Relaxed structures: ZrSe2 on HgI2

In the stack, the two sheets are strained by up to about 3% to share a cell.

The stack (Hg10I20Se30Zr15), relaxed in r2SCAN+rVV10:
75
Lattice="13.7368 0 0 0.2623 13.7343 0 0 0 24.2606" pbc="T T F"
I 4.821 0.687 7
I 0.727 2.06 6.999
I 10.368 3.434 6.999
I 6.272 4.806 6.999
I 2.179 6.181 6.999
I 11.82 7.555 6.999
I 7.725 8.926 6.999
I 3.631 10.302 7
I 13.273 11.674 6.999
I 9.177 13.047 6.999
Hg 0.003 0 8.784
Hg 9.64 1.372 8.786
Hg 5.547 2.747 8.79
Hg 1.456 4.12 8.787
Hg 11.09 5.496 8.786
Hg 6.998 6.867 8.788
Hg 2.909 8.239 8.788
Hg 12.546 9.614 8.786
Hg 8.45 10.987 8.788
Hg 4.356 12.363 8.79
I 11.687 0.686 10.59
I 7.594 2.06 10.611
I 3.5 3.432 10.613
I 13.144 4.811 10.591
I 9.043 6.178 10.607
I 4.953 7.553 10.612
I 0.862 8.932 10.601
I 10.493 10.297 10.598
I 6.405 11.675 10.611
I 2.312 13.049 10.61
Se 1.87 1.702 14.127
Se 5.551 2.617 14.128
Se 9.233 3.533 14.128
Se 2.855 5.365 14.127
Se 6.538 6.279 14.128
Se 10.221 7.198 14.135
Se 0.158 8.106 14.144
Se 3.84 9.028 14.129
Se 7.524 9.94 14.127
Se 11.208 10.861 14.147
Se 1.145 11.771 14.132
Se 4.826 12.69 14.13
Se 8.509 13.603 14.126
Se 11.929 0.786 14.156
Se 12.91 4.445 14.155
Zr 0.311 0.171 15.696
Zr 3.991 1.086 15.691
Zr 7.673 2.001 15.693
Zr 11.35 2.917 15.699
Zr 1.298 3.831 15.694
Zr 4.975 4.75 15.691
Zr 8.66 5.663 15.694
Zr 12.336 6.58 15.698
Zr 2.281 7.494 15.694
Zr 5.963 8.409 15.691
Zr 9.642 9.327 15.695
Zr 13.326 10.242 15.698
Zr 3.266 11.158 15.691
Zr 6.949 12.072 15.693
Zr 10.629 12.987 15.696
Se 6.111 0.47 17.252
Se 9.789 1.386 17.256
Se 13.473 2.301 17.256
Se 3.416 3.217 17.254
Se 7.096 4.132 17.252
Se 10.775 5.048 17.257
Se 0.722 5.964 17.255
Se 4.402 6.879 17.253
Se 8.082 7.795 17.253
Se 11.761 8.71 17.256
Se 1.707 9.626 17.255
Se 5.387 10.542 17.252
Se 9.066 11.458 17.255
Se 12.749 12.373 17.256
Se 2.693 13.289 17.254
